Relaxed structures: Fd-3m NdPt2(110) on Fd-3m LaPt2(110)

1 cell of NdPt2(110) on 1 of LaPt2(110), with [1-10] along [1-10]; the film is strained by +0.8% and +0.8% in the plane and −0.5% along its normal. The learned potential PET-MAD placed the film on the substrate, for up to three pairs of terminations. DFT then relaxed up to 6 Å on each side of the interface, with the rest of the substrate held and the rest of the film rigid, and the same atoms of each slab alone.

The interface (10 La, 10 Nd and 40 Pt atoms), relaxed in r2SCAN+rVV10:
60
Lattice="5.516 0 0 0 7.8008 0 0 0 40.32" pbc="T T F"
Pt 2.762 3.318 6.674
La 2.757 6.129 7.426
La 5.515 3.688 7.516
Pt 1.363 0.923 8.081
Pt 4.154 0.925 8.08
Pt 0.002 6.496 8.797
Pt 2.758 2.93 9.257
Pt 1.375 4.888 10.52
Pt 4.144 4.886 10.519
La 5.514 1.973 10.604
La 2.758 7.682 10.557
Pt 2.758 2.925 11.928
Pt 0 6.826 11.928
Pt 1.379 0.975 13.307
Pt 4.137 0.975 13.307
La 0 3.9 13.307
La 2.758 5.851 13.307
Pt 2.758 2.926 14.662
Pt 0.001 6.834 14.679
Pt 1.38 4.872 16.04
Pt 4.138 4.872 16.039
La 0.001 1.954 16.068
La 2.759 7.796 16.061
Pt 2.759 2.91 17.409
Pt 0.001 6.823 17.414
Pt 1.38 0.971 18.81
Pt 4.138 0.972 18.81
La 0.001 3.896 18.811
La 2.759 5.845 18.799
Pt 2.759 2.917 20.163
Pt 0.001 6.83 20.154
Nd 2.758 0.001 21.526
Nd 0 1.94 21.533
Pt 1.38 4.873 21.532
Pt 4.137 4.874 21.532
Pt 2.759 2.923 22.885
Pt 0.001 6.83 22.865
Pt 1.38 0.973 24.226
Pt 4.138 0.974 24.226
Nd 0.001 3.911 24.221
Nd 2.759 5.842 24.224
Pt 2.759 2.907 25.614
Pt 5.515 6.824 25.572
Nd 2.757 0.014 26.918
Nd 0.005 1.952 26.915
Pt 1.386 4.886 26.914
Pt 4.137 4.879 26.916
Pt 0.002 6.872 28.245
Pt 2.76 2.937 28.347
Nd 2.759 5.872 29.604
Pt 1.384 0.982 29.711
Pt 4.138 0.983 29.709
Nd 5.515 3.781 29.67
Pt 0.005 6.809 30.934
Pt 2.76 2.593 31.434
Pt 1.397 4.821 32.141
Pt 4.117 4.829 32.141
Nd 2.745 7.596 32.684
Nd 5.503 2.24 32.828
Pt 5.504 7.215 33.519

The strained slab of Fd-3m NdPt2(110) alone (10 Nd and 20 Pt atoms), relaxed in r2SCAN+rVV10:
30
Lattice="5.516 0 0 0 7.8008 0 0 0 26.88" pbc="T T F"
Pt 5.514 7.146 6.917
Nd 2.756 7.577 7.911
Nd 5.515 2.019 7.986
Pt 1.391 4.81 8.311
Pt 4.124 4.811 8.312
Pt 2.758 2.647 9.099
Pt 0.001 6.792 9.486
Pt 1.386 0.959 10.736
Pt 4.135 0.962 10.735
Nd 0.001 3.861 10.808
Nd 2.759 5.847 10.805
Pt 2.759 2.932 12.062
Pt 0 6.849 12.132
Pt 1.387 4.876 13.449
Nd 2.758 0.005 13.453
Nd 0.006 1.943 13.451
Pt 4.138 4.869 13.451
Pt 0.002 6.862 14.781
Pt 2.761 2.928 14.882
Nd 2.76 5.863 16.14
Pt 1.385 0.973 16.247
Pt 4.139 0.973 16.245
Nd 0 3.772 16.206
Pt 0.006 6.8 17.47
Pt 2.76 2.584 17.97
Pt 1.398 4.811 18.676
Pt 4.117 4.819 18.677
Nd 2.746 7.587 19.22
Nd 5.504 2.23 19.363
Pt 5.505 7.206 20.055

The interface (10 La, 10 Nd and 40 Pt atoms), relaxed in r2SCAN+rVV10:
60
Lattice="5.516 0 0 0 7.8008 0 0 0 40.32" pbc="T T F"
La 0.001 2.164 7.034
La 2.754 7.602 7.045
Pt 1.381 4.878 7.547
Pt 4.142 4.871 7.549
Pt 2.76 2.642 8.197
Pt 5.515 7.112 8.198
Pt 1.388 0.97 9.847
Pt 4.144 0.982 9.846
La 0.007 3.845 9.995
La 2.763 5.903 9.992
Pt 2.761 2.897 11.267
Pt 0.002 6.853 11.263
La 2.758 0 12.646
La 0 1.95 12.646
Pt 1.379 4.875 12.646
Pt 4.137 4.875 12.646
Pt 2.758 2.925 14.025
Pt 0 6.826 14.025
Pt 1.388 0.965 15.368
Pt 4.142 0.974 15.388
La 2.781 5.846 15.378
La 0.02 3.756 15.559
Pt 0.012 6.837 16.694
Pt 2.732 2.933 16.769
Pt 4.165 4.921 18.068
Pt 1.443 4.99 18.11
La 2.752 7.797 18.22
La 0.045 2.33 19.01
Pt 5.511 6.989 19.389
Pt 2.807 2.959 19.495
Pt 1.028 4.847 20.79
Pt 3.8 0.759 20.897
Nd 3.787 5.464 21.333
Nd 1.041 7.761 22.083
Pt 2.358 2.785 22.158
Pt 5.151 2.859 22.223
Pt 1.076 4.838 23.478
Pt 3.779 0.931 23.556
Nd 3.774 3.992 24.692
Pt 5.172 6.792 24.84
Nd 1.02 1.932 24.865
Pt 2.413 6.793 24.868
Pt 3.786 0.928 26.187
Pt 1.029 4.834 26.185
Pt 2.408 2.883 27.545
Pt 5.173 2.876 27.543
Nd 3.792 5.809 27.544
Nd 1.028 7.748 27.547
Pt 3.79 0.908 28.937
Pt 1.032 4.853 28.941
Nd 1.04 1.849 30.197
Nd 3.796 3.907 30.199
Pt 2.419 6.775 30.347
Pt 5.175 6.79 30.348
Pt 3.787 0.648 31.998
Pt 1.028 5.117 31.996
Pt 2.417 2.889 32.647
Pt 5.179 2.872 32.646
Nd 3.786 5.608 33.148
Nd 1.033 0.17 33.16

The strained slab of Fd-3m NdPt2(110) alone (10 Nd and 20 Pt atoms), relaxed in r2SCAN+rVV10:
30
Lattice="5.516 0 0 0 7.8008 0 0 0 25.92" pbc="T T F"
Nd 3.83 5.326 6.935
Pt 1.073 4.819 7.012
Pt 3.831 0.404 7.166
Nd 1.073 7.587 8.16
Pt 2.454 2.81 8.34
Pt 5.206 2.811 8.339
Pt 1.073 4.825 9.632
Pt 3.831 0.932 9.696
Nd 3.831 4.029 10.76
Nd 1.073 1.93 10.96
Pt 2.446 6.82 11.014
Pt 5.217 6.82 11.014
Pt 3.831 0.959 12.321
Pt 1.073 4.865 12.318
Pt 2.452 2.914 13.678
Pt 5.217 2.908 13.676
Nd 3.836 5.841 13.678
Nd 1.072 7.779 13.68
Pt 3.834 0.939 15.071
Pt 1.076 4.884 15.075
Nd 1.084 1.88 16.331
Nd 3.84 3.939 16.332
Pt 2.463 6.806 16.481
Pt 5.219 6.821 16.482
Pt 3.831 0.679 18.131
Pt 1.072 5.148 18.129
Pt 2.461 2.92 18.78
Pt 5.223 2.904 18.779
Nd 1.077 0.201 19.294
Nd 3.83 5.639 19.282

The interface (10 La, 10 Nd and 40 Pt atoms), relaxed in r2SCAN+rVV10:
60
Lattice="5.516 0 0 0 7.8008 0 0 0 40.32" pbc="T T F"
La 0.001 2.164 7.155
La 2.754 7.602 7.166
Pt 1.381 4.878 7.669
Pt 4.142 4.871 7.67
Pt 2.76 2.642 8.318
Pt 5.515 7.112 8.32
Pt 1.388 0.97 9.968
Pt 4.144 0.982 9.967
La 0.007 3.845 10.116
La 2.763 5.903 10.113
Pt 2.761 2.897 11.389
Pt 0.002 6.853 11.385
La 2.758 0 12.767
La 0 1.95 12.767
Pt 1.379 4.875 12.767
Pt 4.137 4.875 12.767
Pt 2.758 2.925 14.146
Pt 0 6.826 14.146
Pt 1.379 0.974 15.503
Pt 4.137 0.976 15.503
La 0.001 3.89 15.532
La 2.759 5.86 15.532
Pt 2.757 2.926 16.882
Pt 5.515 6.824 16.882
La 2.756 0 18.276
La 5.514 1.949 18.276
Pt 1.377 4.874 18.274
Pt 4.136 4.875 18.274
Pt 2.757 2.933 19.628
Pt 5.515 6.816 19.627
Pt 1.376 0.975 20.998
Pt 4.134 0.973 20.999
Nd 5.512 3.904 20.998
Nd 2.755 5.845 20.998
Pt 2.756 2.921 22.346
Pt 5.514 6.827 22.346
Nd 2.757 0.01 23.694
Nd 0 1.936 23.693
Pt 1.378 4.875 23.686
Pt 4.136 4.873 23.686
Pt 2.756 2.941 25.065
Pt 5.512 6.81 25.064
Pt 1.383 0.97 26.382
Pt 4.135 0.977 26.384
Nd 0.002 3.903 26.383
Nd 2.755 5.841 26.386
Pt 2.755 2.922 27.748
Pt 5.514 6.828 27.745
Pt 1.378 4.877 29.109
Pt 4.139 4.875 29.11
Nd 5.51 2.038 29.193
Nd 2.753 7.713 29.191
Pt 2.757 2.952 30.431
Pt 0 6.797 30.44
Pt 1.376 0.981 31.752
Pt 4.13 0.978 31.752
Nd 5.508 3.675 32.53
Nd 2.751 6.091 32.535
Pt 2.754 3.146 33.034
Pt 5.51 6.629 33.04

The strained slab of Fd-3m NdPt2(110) alone (10 Nd and 20 Pt atoms), relaxed in r2SCAN+rVV10:
30
Lattice="5.516 0 0 0 7.8008 0 0 0 25.6" pbc="T T F"
Nd 5.508 3.721 6.942
Nd 2.75 6.019 6.939
Pt 1.37 0.971 7.261
Pt 4.127 0.968 7.261
Pt 2.751 3.129 8.017
Pt 5.51 6.609 8.016
Pt 1.373 4.871 9.574
Pt 4.131 4.869 9.573
Nd 5.509 1.948 9.698
Nd 2.751 7.788 9.698
Pt 2.751 2.936 10.918
Pt 5.507 6.806 10.918
Pt 1.379 0.966 12.276
Pt 4.13 0.973 12.278
Nd 5.514 3.899 12.277
Nd 2.75 5.837 12.28
Pt 2.751 2.917 13.642
Pt 5.509 6.824 13.639
Pt 1.373 4.872 15.003
Pt 4.135 4.871 15.004
Nd 5.505 2.034 15.086
Nd 2.748 7.708 15.085
Pt 2.752 2.947 16.325
Pt 5.511 6.793 16.334
Pt 1.371 0.977 17.645
Pt 4.126 0.974 17.646
Nd 5.504 3.671 18.424
Nd 2.746 6.087 18.429
Pt 2.749 3.142 18.928
Pt 5.505 6.625 18.934
